Relaxed surfaces of CaNaBa3B3N6 (R-3m)

Miller indices refer to the conventional cell with roughly a = 11.0 Å, c = 6.6 Å. A slab's termination, or an adsorbate's site, needn't be the most stable one. Unless it was free, the lattice is the bulk crystal's, which may come from another functional.

A (10-10) slab (12 B, 12 Ba, 4 Ca, 24 N and 4 Na atoms), relaxed in r2SCAN with the first 21 atoms held:
56
Lattice="6.5278 0 0 0 11.1552 0 0 0 28.779" pbc="T T F"
Ba 1.088 0 12.259
B 4.352 0 12.259
Na 1.088 5.578 12.259
Ca 4.352 5.578 12.259
N 2.902 3.775 13.3
N 2.902 7.38 13.3
N 5.077 0 13.398
B 2.176 2.789 13.869
Ba 5.44 2.789 13.869
B 2.176 8.366 13.869
Ba 5.44 8.366 13.869
N 5.802 5.578 14.34
N 1.45 1.803 14.439
N 1.45 9.353 14.439
Ca 0 0 15.479
Na 3.264 0 15.479
B 0 5.578 15.479
Ba 3.264 5.578 15.479
N 5.077 1.803 16.52
N 5.077 9.353 16.52
N 0.726 5.578 16.618
N 1.598 5.578 8.17
Ba 5.749 5.578 8.89
Ca 1.945 0 9.228
B 2.343 5.578 9.246
Na 5.452 0 9.634
N 0.634 1.661 10.005
N 0.634 9.495 10.005
N 3.082 5.578 10.393
B 6.443 2.701 10.496
B 6.443 8.454 10.496
Ba 3.02 2.983 10.694
Ba 3.02 8.172 10.694
N 5.775 3.736 11.024
N 5.775 7.419 11.024
N 3.609 0 11.097
B 4.384 2.794 17.124
B 4.384 8.361 17.124
Ba 1.11 2.752 17.179
Ba 1.11 8.403 17.179
N 1.427 0 17.334
N 3.685 3.806 17.688
N 3.685 7.349 17.688
B 2.184 0 18.438
Na 5.62 5.578 18.501
Ca 2.208 5.578 18.651
Ba 5.601 0 19.043
N 2.863 0 19.589
N 1.004 3.893 19.654
N 1.004 7.262 19.654
B 0.016 3.116 20.138
B 0.016 8.039 20.138
N 5.621 2.238 20.513
N 5.621 8.917 20.513
Ba 3.085 2.425 20.593
Ba 3.085 8.73 20.593

A (10-10) slab (12 B, 12 Ba, 4 Ca, 24 N and 4 Na atoms), relaxed in r2SCAN with the first 18 atoms held:
56
Lattice="6.5278 0 0 0 11.1552 0 0 0 28.6809" pbc="T T F"
Ca 0 0 12.73
Na 3.264 0 12.73
B 0 5.578 12.73
Ba 3.264 5.578 12.73
N 5.077 1.803 13.771
N 5.077 9.353 13.771
N 0.726 5.578 13.869
Ba 1.088 2.789 14.34
B 4.352 2.789 14.34
Ba 1.088 8.366 14.34
B 4.352 8.366 14.34
N 1.45 0 14.812
N 3.626 3.775 14.91
N 3.626 7.38 14.91
B 2.176 0 15.951
Ba 5.44 0 15.951
Ca 2.176 5.578 15.951
Na 5.44 5.578 15.951
B 6.45 7.455 7.92
Ba 2.987 8.364 7.958
N 5.311 6.98 8.307
N 3.402 10.676 8.867
Ba 1.074 0.658 9.31
N 5.871 3.319 9.28
Ca 4.37 5.289 9.61
B 4.317 10.976 9.783
Na 0.992 5.287 9.933
N 2.838 7.285 10.48
N 5.256 0.009 10.74
N 2.802 3.834 10.73
Ba 5.465 8.386 10.922
B 2.144 8.283 11.093
Ba 5.296 2.692 11.226
B 2.123 2.799 11.239
N 5.769 5.6 11.619
N 1.461 1.742 11.745
N 1.441 9.247 11.72
N 0.715 7.32 16.936
N 0.734 3.669 16.961
N 2.934 0.023 17.062
B 0.053 8.377 17.442
Ba 3.408 8.27 17.454
B 0.032 2.705 17.587
Ba 3.239 2.808 17.759
N 3.447 5.586 17.941
N 5.902 9.411 17.951
N 5.866 1.708 18.201
Na 1.184 10.864 18.748
B 4.387 5.398 18.898
Ca 4.334 10.866 19.071
Ba 1.102 6.235 19.371
N 2.833 8.897 19.401
N 5.302 5.098 19.814
N 3.392 1.402 20.374
Ba 5.717 2.787 20.723
B 2.253 1.877 20.761

A (41-50) slab (15 B, 15 Ba, 5 Ca, 30 N and 5 Na atoms), relaxed in r2SCAN with the first 28 atoms held:
70
Lattice="6.5278 0 0 2.1759 17.0398 0 0 0 27.8317" pbc="T T F"
N 2.902 3.184 12.116
N 1.45 8.876 12.18
B 2.176 4.26 12.489
Ba 5.44 4.26 12.489
Ba 3.264 12.78 12.489
B 6.528 12.78 12.489
N 5.077 16.684 12.798
N 1.45 5.336 12.862
N 5.802 1.61 13.479
Na 3.264 7.303 13.543
Ca 6.528 7.303 13.543
B 4.352 15.823 13.543
Ba 7.616 15.823 13.543
N 7.253 12.995 13.607
N 5.077 9.27 14.224
N 3.626 14.962 14.289
Ba 3.264 1.826 14.597
B 6.528 1.826 14.597
B 4.352 10.346 14.597
Ba 7.616 10.346 14.597
N 5.077 5.729 14.906
N 3.626 11.422 14.97
N 1.45 7.696 15.587
N 0.726 2.041 15.715
Ba 1.088 4.869 15.651
B 4.352 4.869 15.651
Ca 2.176 13.388 15.651
Na 5.44 13.388 15.651
Ba 3.381 8.835 8.129
N 7.35 8.689 8.281
B 6.468 9.675 8.378
N 5.539 10.634 8.621
Ba 3.548 4.011 8.991
N 1.021 4.115 9.001
N 3.648 6.591 9.457
Ca 4.16 12.127 9.502
B 6.628 3.353 9.572
Na 7.459 11.887 9.75
Ba 0.918 6.624 10.02
N 2.88 14.101 10.003
N 5.659 2.673 10.232
B 2.083 15.136 10.365
Ba 5.344 15.22 10.476
B 4.344 6.743 10.59
N 2.84 10.582 10.612
N 7.826 16.132 10.826
B 2.132 9.706 11.383
N 5.78 12.669 11.354
Ca 4.528 1.218 11.453
Ba 5.371 9.617 11.451
Na 1.048 1.556 11.63
N 5.113 6.9 11.672
N 3.659 3.954 16.402
N 7.322 15.625 16.414
B 2.218 7.966 16.661
Ba 3.572 16.215 16.844
B 6.658 16.709 16.806
N 7.176 12.174 16.859
Ba 5.43 8.07 16.989
N 3.765 0.778 17.125
Na 5.398 2.402 17.067
B 6.397 11.272 17.495
Ca 2.453 2.444 17.559
N 2.966 8.303 17.702
N 3.257 13.686 17.667
N 5.666 10.376 18.136
Ba 3.118 10.88 18.081
B 4.049 14.261 18.601
Ba 7.137 14.056 18.778
N 4.827 15.128 19.226

A (11-20) slab (6 B, 6 Ba, 2 Ca, 12 N and 2 Na atoms), relaxed in r2SCAN with the first 12 atoms held:
28
Lattice="6.5278 0 0 2.1759 6.4404 0 0 0 25.1526" pbc="T T F"
B 0 0 11.675
Ba 3.264 0 11.675
N 5.802 1.139 11.675
Na 1.088 3.22 11.675
Ca 4.352 3.22 11.675
N 2.902 5.302 11.675
N 2.902 2.18 13.478
N 5.802 4.261 13.478
B 2.176 1.61 14.464
Ba 5.44 1.61 14.464
Ba 3.264 4.83 14.464
B 6.528 4.83 14.464
N 1.443 0.919 8.427
N 7.261 5.522 8.427
Ba 5.512 1.634 8.684
Ba 3.192 4.807 8.684
B 2.213 1.627 9.235
B 6.491 4.813 9.235
N 3.009 2.292 10.091
N 5.695 4.149 10.091
N 1.472 1.095 15.536
N 7.232 5.346 15.536
Na 3.264 0 16.816
Ca 0 0 17.079
N 5.104 2.086 17.226
N 3.599 4.355 17.226
Ba 1.088 3.22 17.274
B 4.352 3.22 17.275

A (21-31) slab (12 B, 12 Ba, 4 Ca, 24 N and 4 Na atoms), relaxed in r2SCAN with the first 21 atoms held:
56
Lattice="6.7981 0 0 0.2649 10.8242 0 0 0 28.644" pbc="T T F"
Ca 0 0 12.192
Ba 3.399 0 12.192
B 0.132 5.412 12.192
Ba 3.532 5.412 12.192
N 1.508 1.749 13.244
N 1.715 9.003 13.201
N 6.159 5.337 13.298
B 2.354 2.65 13.786
Na 5.753 2.65 13.786
B 2.487 8.062 13.786
Ba 5.886 8.062 13.786
N 3.201 3.552 14.328
N 5.613 10.787 14.273
N 3.258 7.121 14.371
Ba 1.31 5.3 15.379
Ca 4.709 5.3 15.379
Ba 1.442 10.712 15.379
B 4.841 10.712 15.379
N 6.159 3.479 16.387
N 6.216 7.049 16.43
N 4.069 10.637 16.485
N 3.101 0.758 8.874
Ba 5.737 10.816 8.852
Ba 5.785 5.68 9.131
Ca 2.469 5.586 9.236
B 2.097 0.106 9.418
N 3.989 3.961 9.907
N 3.833 7.195 9.976
N 1.348 10.581 10.236
B 4.719 2.905 10.385
B 4.626 8.159 10.507
Ba 1.395 2.563 10.582
N 5.477 1.931 10.903
Na 1.422 8.277 10.884
N 0.865 5.483 11.022
N 5.464 9.051 11.03
B 0.113 2.506 16.934
Na 3.751 7.884 17.009
B 0.201 7.969 17.031
Ba 3.602 2.563 17.104
N 3.364 5.323 17.24
N 0.867 1.515 17.451
N 0.993 8.911 17.585
B 2.492 5.222 18.26
Ca 2.581 10.501 18.41
Ba 5.92 10.605 18.801
Ba 5.719 5.177 18.935
N 1.618 5.084 19.247
N 3.804 8.806 19.38
N 3.273 1.397 19.638
Na 1.2 2.738 19.771
N 5.588 2.634 19.936
B 4.823 8.13 19.927
B 4.375 2.092 19.96
Ba 1.689 7.41 20.33
N 5.916 7.518 20.362

A (10-11) slab (12 B, 12 Ba, 4 Ca, 24 N and 4 Na atoms), relaxed in r2SCAN with the first 20 atoms held:
56
Lattice="7.7729 0 0 0 11.1552 0 0 0 26.6903" pbc="T T F"
N 4.068 1.803 11.561
N 0.181 3.775 11.561
N 0.181 7.38 11.561
N 4.068 9.353 11.561
B 0.232 0 13.345
Ca 4.118 0 13.345
N 6.655 0 13.309
Ba 2.175 2.789 13.345
Ba 6.061 2.789 13.345
Ca 0.232 5.578 13.345
N 2.768 5.578 13.309
B 4.118 5.578 13.345
Ba 2.175 8.366 13.345
Ba 6.061 8.366 13.345
N 1.582 0 13.382
N 5.468 5.578 13.382
N 4.168 1.803 15.129
N 0.282 3.775 15.129
N 0.282 7.38 15.129
N 4.168 9.353 15.129
B 3.818 0 7.748
N 2.489 0 7.812
N 5.193 0 7.835
Ca 0.134 0 8.239
Ba 5.423 2.536 8.174
Ba 5.423 8.619 8.174
N 7.582 1.839 9.694
N 7.582 9.316 9.694
N 4.095 3.852 9.857
N 4.095 7.303 9.857
Ba 2.275 0 10.505
B 0.037 2.817 10.611
Na 2.42 5.578 10.644
Ba 5.94 5.578 10.634
B 0.037 8.338 10.611
B 4.036 2.843 10.722
B 4.036 8.312 10.722
Na 6.096 0 10.857
Na 2.022 0 15.826
B 0.353 2.751 15.988
Ba 2.338 5.578 15.991
B 0.353 8.404 15.988
B 4.081 2.688 16.143
Na 6.632 5.578 16.126
B 4.081 8.467 16.143
Ba 6.294 0 16.264
N 0.511 1.726 16.831
N 0.511 9.429 16.831
N 3.938 3.609 17.132
N 3.938 7.546 17.132
Ca 4.61 5.578 18.379
Ba 1.844 2.913 18.609
N 6.88 5.578 18.607
Ba 1.844 8.242 18.609
B 0.426 5.578 18.752
N 1.799 5.578 18.787
